Relaxed structures: bilayer LiPH2O2

The layers stand free in vacuum.

One layer alone (4 H, 2 Li, 4 O and 2 P atoms), relaxed in r2SCAN+rVV10:
12
Lattice="5.2588 0 0 -2.6294 4.6762 0 0 0 25.92" pbc="T T F"
H -1.52 4.468 13.396
H 1.52 4.468 13.396
P 2.629 4.44 14.272
O 2.629 3.121 14.999
O 0 1.034 15.081
Li 1.315 2.111 15.968
Li 3.944 2.111 15.968
O 2.629 1.101 16.933
O 0 3.188 16.857
P 0 4.46 17.662
H -1.109 4.435 18.538
H 1.109 4.435 18.538
